Relaxed structures: In0.1875Ga0.8125As0.75P0.25/GaAs0.8125P0.1875 on GaAs(001)

Each layer is strained to the substrate's lattice, and an alloy is one quasirandom cell.

A superlattice of the two layers (As38Ga43In5P10), relaxed in r2SCAN:
96
Lattice="7.9917 0 0 0 7.9917 0 0 0 33.8359" pbc="T T T"
Ga 3.991 4.07 0.643
Ga 0.005 4.023 0.678
Ga 4.032 7.91 0.682
Ga 7.951 7.955 0.715
As 5.981 4.078 2.042
P 5.98 7.903 2.037
As 2.011 4.083 2.077
As 2.008 7.904 2.076
In 5.948 1.954 3.533
Ga 5.99 6.038 3.476
In 2.052 1.997 3.618
Ga 2 5.997 3.579
As 7.944 6.002 4.95
As 4.043 6.002 4.955
As 7.964 1.994 5.141
P 4.032 1.993 5.163
Ga 4.071 4.001 6.41
Ga 7.917 4.045 6.44
Ga 7.923 7.945 6.448
Ga 4.065 7.988 6.42
As 2.005 4.092 7.738
As 2.004 7.896 7.738
P 5.988 4.005 7.83
P 5.988 7.983 7.83
Ga 5.988 5.994 9.149
Ga 5.994 1.997 9.169
Ga 2.005 6 9.225
In 1.996 1.992 9.252
As 4.021 6.001 10.593
As 7.968 6 10.591
As 4.115 1.988 10.729
As 7.871 1.988 10.73
Ga 4.028 4.045 12.043
Ga 7.959 4.04 12.049
Ga 4.068 7.938 12.081
Ga 7.92 7.942 12.086
As 2.002 4.076 13.413
As 2.002 7.913 13.413
As 5.99 4.099 13.478
P 5.989 7.888 13.469
In 5.96 1.955 14.942
Ga 1.998 5.997 14.911
Ga 5.993 6.042 14.926
In 2.033 1.998 14.965
As 0.004 6.005 16.345
As 3.992 6.004 16.346
P 4.003 1.992 16.522
As 7.986 1.993 16.54
Ga 3.991 0.007 17.798
Ga 4.002 3.991 17.784
Ga 7.987 4.048 17.836
Ga 0.005 7.943 17.85
As 2.013 4.025 19.216
As 5.979 4.026 19.226
As 2.013 7.967 19.235
As 5.979 7.964 19.228
Ga 1.996 2.003 20.599
Ga 5.995 1.999 20.599
Ga 2.05 5.992 20.667
Ga 5.941 5.995 20.669
As 0 2 22.018
As 3.996 2.001 21.998
As 0 5.993 22.027
P 3.995 5.993 22.026
Ga 0 0 23.432
Ga 0 3.997 23.433
Ga 3.996 4.037 23.369
Ga 3.995 7.952 23.367
As 2.022 4.002 24.806
As 5.97 4.002 24.807
As 2.022 7.987 24.806
As 5.969 7.986 24.807
Ga 2.054 1.998 26.206
Ga 5.937 1.999 26.207
Ga 2.048 5.994 26.218
Ga 5.943 5.993 26.219
As 0.001 1.999 27.564
P 3.995 1.999 27.57
As 0.001 5.992 27.572
P 3.995 5.992 27.579
Ga 3.996 0.005 28.888
Ga 3.993 3.99 28.895
Ga 0.003 3.997 28.974
Ga -0.001 7.99 28.968
As 2.021 0.002 30.332
As 5.97 0.002 30.334
As 5.97 3.992 30.337
As 2.021 3.992 30.352
Ga 5.981 1.997 31.747
Ga 2.055 6.003 31.747
Ga 5.937 5.993 31.738
Ga 2.01 1.986 31.755
P 4 6.001 33.104
As 7.989 6 33.09
As 3.998 1.986 33.175
As 7.988 1.985 33.156
